Relaxed structures from a DFT study of the reaction H* + H* → H2(g) (recombinative desorption) at the two atoms of one dimer (Ge-H and Ge-H) on otherwise clean Ge(001)-2×1, strained by −3.0% in its plane

They can include metastable forms and reference structures, such as a clean host or a free molecule. Learned potentials proposed many of the starting structures, and made any amorphous part.

A slab (Ge112H34), relaxed in r2SCAN+rVV10 with the first 64 atoms held:
146
Lattice="15.5209 0 0 0 15.5209 0 0 0 22.5" pbc="T T F"
H 1.94 0.792 6
H 5.82 0.792 6
H 9.701 0.792 6
H 13.581 0.792 6
H 1.94 3.088 6
H 5.82 3.088 6
H 9.701 3.088 6
H 13.581 3.088 6
H 1.94 4.672 6
H 5.82 4.672 6
H 9.701 4.672 6
H 13.581 4.672 6
H 1.94 6.968 6
H 5.82 6.968 6
H 9.701 6.968 6
H 13.581 6.968 6
H 1.94 8.552 6
H 5.82 8.552 6
H 9.701 8.552 6
H 13.581 8.552 6
H 1.94 10.849 6
H 5.82 10.849 6
H 9.701 10.849 6
H 13.581 10.849 6
H 1.94 12.433 6
H 5.82 12.433 6
H 9.701 12.433 6
H 13.581 12.433 6
H 1.94 14.729 6
H 5.82 14.729 6
H 9.701 14.729 6
H 13.581 14.729 6
Ge 1.94 1.94 7.026
Ge 5.82 1.94 7.026
Ge 9.701 1.94 7.026
Ge 13.581 1.94 7.026
Ge 1.94 5.82 7.026
Ge 5.82 5.82 7.026
Ge 9.701 5.82 7.026
Ge 13.581 5.82 7.026
Ge 1.94 9.701 7.026
Ge 5.82 9.701 7.026
Ge 9.701 9.701 7.026
Ge 13.581 9.701 7.026
Ge 1.94 13.581 7.026
Ge 5.82 13.581 7.026
Ge 9.701 13.581 7.026
Ge 13.581 13.581 7.026
Ge 0 1.94 8.47
Ge 3.88 1.94 8.47
Ge 7.76 1.94 8.47
Ge 11.641 1.94 8.47
Ge 0 5.82 8.47
Ge 3.88 5.82 8.47
Ge 7.76 5.82 8.47
Ge 11.641 5.82 8.47
Ge 0 9.701 8.47
Ge 3.88 9.701 8.47
Ge 7.76 9.701 8.47
Ge 11.641 9.701 8.47
Ge 0 13.581 8.47
Ge 3.88 13.581 8.47
Ge 7.76 13.581 8.47
Ge 11.641 13.581 8.47
Ge 3.898 -0.001 9.909
Ge 7.708 0 9.917
Ge 11.654 0 9.909
Ge 15.464 0 9.915
Ge 3.931 3.879 9.913
Ge 7.745 3.878 9.903
Ge 11.695 3.879 9.915
Ge 15.501 3.881 9.907
Ge 3.893 7.76 9.907
Ge 7.717 7.761 9.91
Ge 11.663 7.76 9.906
Ge 15.462 7.761 9.916
Ge 3.932 11.642 9.912
Ge 7.746 11.643 9.904
Ge 11.695 11.642 9.915
Ge 15.501 11.641 9.907
Ge 1.922 0 11.273
Ge 9.681 0 11.283
Ge 1.956 3.882 11.272
Ge 9.715 3.885 11.271
Ge 1.919 7.76 11.276
Ge 9.689 7.76 11.272
Ge 1.956 11.643 11.273
Ge 9.716 11.638 11.273
Ge 5.795 0 11.439
Ge 13.551 -0.001 11.436
Ge 5.849 3.873 11.426
Ge 13.608 3.885 11.438
Ge 5.8 7.759 11.422
Ge 13.553 7.76 11.444
Ge 5.848 11.646 11.426
Ge 13.608 11.635 11.438
Ge 1.941 1.942 12.694
Ge 9.705 1.948 12.699
Ge 1.94 5.819 12.701
Ge 9.739 5.817 12.681
Ge 1.941 9.703 12.696
Ge 9.739 9.704 12.68
Ge 1.941 13.582 12.699
Ge 9.704 13.576 12.704
Ge 5.823 1.942 12.925
Ge 13.583 1.94 12.919
Ge 5.806 5.818 12.901
Ge 13.568 5.817 12.931
Ge 5.805 9.701 12.901
Ge 13.568 9.703 12.933
Ge 5.824 13.577 12.923
Ge 13.583 13.579 12.918
Ge 7.841 5.845 14.241
Ge 7.841 9.674 14.241
Ge 0.071 1.803 14.302
Ge 7.834 1.795 14.31
Ge 3.81 2.078 14.301
Ge 11.575 2.078 14.307
Ge 3.813 5.681 14.308
Ge 11.547 5.72 14.298
Ge 0.064 5.956 14.303
Ge 0.067 9.562 14.301
Ge 3.81 9.838 14.304
Ge 11.546 9.8 14.298
Ge 3.813 13.443 14.304
Ge 11.579 13.443 14.311
Ge 0.07 13.715 14.305
Ge 7.833 13.723 14.312
Ge 2.901 -0.001 15.122
Ge 10.663 -0.001 15.123
Ge 0.981 3.881 15.122
Ge 2.899 7.759 15.121
Ge 0.982 11.637 15.124
Ge 8.802 3.833 15.155
Ge 8.802 11.685 15.155
Ge 11.025 7.76 15.507
Ge 8.545 7.759 15.552
Ge 0.534 0 15.973
Ge 8.294 0 15.978
Ge 3.352 3.876 15.976
Ge 11.17 3.899 15.971
Ge 0.533 7.76 15.972
Ge 3.354 11.641 15.975
Ge 11.17 11.62 15.972
H 7.917 7.76 16.953
H 11.53 7.761 16.96

A slab (Ge112H34), relaxed in r2SCAN+rVV10 with the first 64 atoms held:
146
Lattice="15.5209 0 0 0 15.5209 0 0 0 22.5" pbc="T T F"
H 1.94 0.792 6
H 5.82 0.792 6
H 9.701 0.792 6
H 13.581 0.792 6
H 1.94 3.088 6
H 5.82 3.088 6
H 9.701 3.088 6
H 13.581 3.088 6
H 1.94 4.672 6
H 5.82 4.672 6
H 9.701 4.672 6
H 13.581 4.672 6
H 1.94 6.968 6
H 5.82 6.968 6
H 9.701 6.968 6
H 13.581 6.968 6
H 1.94 8.552 6
H 5.82 8.552 6
H 9.701 8.552 6
H 13.581 8.552 6
H 1.94 10.849 6
H 5.82 10.849 6
H 9.701 10.849 6
H 13.581 10.849 6
H 1.94 12.433 6
H 5.82 12.433 6
H 9.701 12.433 6
H 13.581 12.433 6
H 1.94 14.729 6
H 5.82 14.729 6
H 9.701 14.729 6
H 13.581 14.729 6
Ge 1.94 1.94 7.026
Ge 5.82 1.94 7.026
Ge 9.701 1.94 7.026
Ge 13.581 1.94 7.026
Ge 1.94 5.82 7.026
Ge 5.82 5.82 7.026
Ge 9.701 5.82 7.026
Ge 13.581 5.82 7.026
Ge 1.94 9.701 7.026
Ge 5.82 9.701 7.026
Ge 9.701 9.701 7.026
Ge 13.581 9.701 7.026
Ge 1.94 13.581 7.026
Ge 5.82 13.581 7.026
Ge 9.701 13.581 7.026
Ge 13.581 13.581 7.026
Ge 0 1.94 8.47
Ge 3.88 1.94 8.47
Ge 7.76 1.94 8.47
Ge 11.641 1.94 8.47
Ge 0 5.82 8.47
Ge 3.88 5.82 8.47
Ge 7.76 5.82 8.47
Ge 11.641 5.82 8.47
Ge 0 9.701 8.47
Ge 3.88 9.701 8.47
Ge 7.76 9.701 8.47
Ge 11.641 9.701 8.47
Ge 0 13.581 8.47
Ge 3.88 13.581 8.47
Ge 7.76 13.581 8.47
Ge 11.641 13.581 8.47
Ge 3.937 0 9.914
Ge 7.748 0 9.909
Ge 11.693 0 9.917
Ge 15.503 0 9.908
Ge 3.901 3.88 9.906
Ge 7.707 3.879 9.915
Ge 11.656 3.878 9.904
Ge 15.47 3.88 9.912
Ge 3.939 7.76 9.916
Ge 7.738 7.761 9.906
Ge 11.684 7.76 9.91
Ge 15.508 7.761 9.907
Ge 3.902 11.64 9.907
Ge 7.707 11.642 9.914
Ge 11.657 11.642 9.902
Ge 15.471 11.642 9.913
Ge 1.958 0.001 11.272
Ge 1.926 3.881 11.272
Ge 9.686 3.882 11.273
Ge 1.961 7.762 11.275
Ge 9.712 7.76 11.272
Ge 1.925 11.642 11.272
Ge 9.688 11.633 11.27
Ge 9.72 15.519 11.286
Ge 5.85 0 11.435
Ge 13.606 0 11.438
Ge 5.794 3.886 11.438
Ge 13.554 3.874 11.426
Ge 5.847 7.761 11.443
Ge 13.6 7.761 11.421
Ge 5.795 11.636 11.438
Ge 13.553 11.647 11.426
Ge 1.939 1.941 12.695
Ge 9.696 1.945 12.706
Ge 1.938 5.819 12.698
Ge 9.664 5.816 12.68
Ge 1.94 9.704 12.699
Ge 9.662 9.703 12.682
Ge 1.94 13.582 12.696
Ge 9.698 13.569 12.7
Ge 5.818 1.942 12.918
Ge 13.578 1.943 12.922
Ge 5.833 5.818 12.932
Ge 13.596 5.82 12.901
Ge 5.833 9.704 12.93
Ge 13.595 9.702 12.9
Ge 5.819 13.581 12.919
Ge 13.579 13.579 12.923
Ge 11.561 5.848 14.24
Ge 11.56 9.677 14.241
Ge 3.809 1.806 14.302
Ge 11.57 1.799 14.313
Ge 0.069 2.073 14.3
Ge 7.82 2.079 14.312
Ge 0.068 5.678 14.306
Ge 7.854 5.721 14.297
Ge 3.813 5.959 14.301
Ge 3.815 9.565 14.3
Ge 0.068 9.836 14.305
Ge 7.852 9.801 14.298
Ge 0.069 13.439 14.304
Ge 7.826 13.444 14.305
Ge 3.81 13.718 14.303
Ge 11.57 13.728 14.31
Ge 8.74 0.002 15.121
Ge 2.897 3.885 15.124
Ge 0.982 7.757 15.122
Ge 2.899 11.639 15.125
Ge 0.982 15.517 15.123
Ge 10.601 3.837 15.159
Ge 10.603 11.69 15.158
Ge 8.375 7.761 15.506
Ge 10.855 7.762 15.552
Ge 3.35 0.001 15.973
Ge 11.108 0.002 15.978
Ge 0.525 3.874 15.974
Ge 8.232 3.903 15.973
Ge 3.348 7.762 15.971
Ge 0.526 11.639 15.976
Ge 8.232 11.623 15.971
H 7.871 7.758 16.959
H 11.483 7.761 16.953

A slab (Ge112H34), relaxed in r2SCAN+rVV10 with the first 64 atoms held:
146
Lattice="15.5209 0 0 0 15.5209 0 0 0 25" pbc="T T F"
H 1.94 0.792 6
H 5.82 0.792 6
H 9.701 0.792 6
H 13.581 0.792 6
H 1.94 3.088 6
H 5.82 3.088 6
H 9.701 3.088 6
H 13.581 3.088 6
H 1.94 4.672 6
H 5.82 4.672 6
H 9.701 4.672 6
H 13.581 4.672 6
H 1.94 6.968 6
H 5.82 6.968 6
H 9.701 6.968 6
H 13.581 6.968 6
H 1.94 8.552 6
H 5.82 8.552 6
H 9.701 8.552 6
H 13.581 8.552 6
H 1.94 10.849 6
H 5.82 10.849 6
H 9.701 10.849 6
H 13.581 10.849 6
H 1.94 12.433 6
H 5.82 12.433 6
H 9.701 12.433 6
H 13.581 12.433 6
H 1.94 14.729 6
H 5.82 14.729 6
H 9.701 14.729 6
H 13.581 14.729 6
Ge 1.94 1.94 7.026
Ge 5.82 1.94 7.026
Ge 9.701 1.94 7.026
Ge 13.581 1.94 7.026
Ge 1.94 5.82 7.026
Ge 5.82 5.82 7.026
Ge 9.701 5.82 7.026
Ge 13.581 5.82 7.026
Ge 1.94 9.701 7.026
Ge 5.82 9.701 7.026
Ge 9.701 9.701 7.026
Ge 13.581 9.701 7.026
Ge 1.94 13.581 7.026
Ge 5.82 13.581 7.026
Ge 9.701 13.581 7.026
Ge 13.581 13.581 7.026
Ge 0 1.94 8.47
Ge 3.88 1.94 8.47
Ge 7.76 1.94 8.47
Ge 11.641 1.94 8.47
Ge 0 5.82 8.47
Ge 3.88 5.82 8.47
Ge 7.76 5.82 8.47
Ge 11.641 5.82 8.47
Ge 0 9.701 8.47
Ge 3.88 9.701 8.47
Ge 7.76 9.701 8.47
Ge 11.641 9.701 8.47
Ge 0 13.581 8.47
Ge 3.88 13.581 8.47
Ge 7.76 13.581 8.47
Ge 11.641 13.581 8.47
Ge 3.897 -0.001 9.909
Ge 7.705 0 9.917
Ge 11.652 -0.001 9.909
Ge 15.463 0 9.914
Ge 3.933 3.879 9.912
Ge 7.746 3.879 9.903
Ge 11.696 3.879 9.914
Ge 15.503 3.881 9.907
Ge 3.893 7.76 9.907
Ge 7.714 7.76 9.91
Ge 11.662 7.76 9.906
Ge 15.461 7.761 9.916
Ge 3.933 11.642 9.912
Ge 7.747 11.643 9.904
Ge 11.697 11.642 9.915
Ge 15.503 11.641 9.907
Ge 1.92 0.001 11.273
Ge 9.678 0 11.283
Ge 1.958 3.883 11.273
Ge 9.716 3.886 11.27
Ge 1.919 7.761 11.276
Ge 9.687 7.761 11.27
Ge 1.959 11.644 11.273
Ge 9.718 11.638 11.272
Ge 5.793 -0.001 11.44
Ge 13.55 0 11.435
Ge 5.85 3.873 11.427
Ge 13.61 3.885 11.437
Ge 5.799 7.759 11.423
Ge 13.552 7.76 11.443
Ge 5.85 11.645 11.427
Ge 13.61 11.634 11.438
Ge 1.94 1.942 12.694
Ge 9.706 1.948 12.699
Ge 1.941 5.82 12.703
Ge 9.742 5.818 12.68
Ge 1.942 9.704 12.697
Ge 9.741 9.703 12.679
Ge 1.942 13.583 12.7
Ge 9.707 13.575 12.705
Ge 5.823 1.942 12.925
Ge 13.585 1.941 12.918
Ge 5.806 5.817 12.902
Ge 13.57 5.817 12.931
Ge 5.805 9.701 12.902
Ge 13.57 9.703 12.932
Ge 5.824 13.577 12.924
Ge 13.585 13.579 12.917
Ge 7.842 5.845 14.241
Ge 7.842 9.674 14.24
Ge 0.071 1.801 14.302
Ge 7.834 1.793 14.309
Ge 3.81 2.077 14.301
Ge 11.579 2.077 14.306
Ge 3.814 5.677 14.31
Ge 11.549 5.721 14.298
Ge 0.065 5.957 14.303
Ge 0.068 9.56 14.301
Ge 3.811 9.838 14.305
Ge 11.548 9.799 14.298
Ge 3.815 13.439 14.306
Ge 11.583 13.443 14.311
Ge 0.069 13.716 14.305
Ge 7.832 13.725 14.312
Ge 10.666 -0.001 15.122
Ge 8.804 3.832 15.149
Ge 0.976 3.881 15.124
Ge 2.905 7.757 15.122
Ge 0.978 11.636 15.122
Ge 2.903 15.518 15.12
Ge 8.803 11.686 15.153
Ge 11.027 7.76 15.508
Ge 8.547 7.76 15.552
Ge 0.535 -0.001 15.974
Ge 8.298 0 15.978
Ge 3.346 3.874 15.978
Ge 11.171 3.898 15.97
Ge 0.537 7.759 15.972
Ge 3.348 11.639 15.977
Ge 11.17 11.619 15.971
H 7.917 7.76 16.953
H 11.53 7.761 16.962
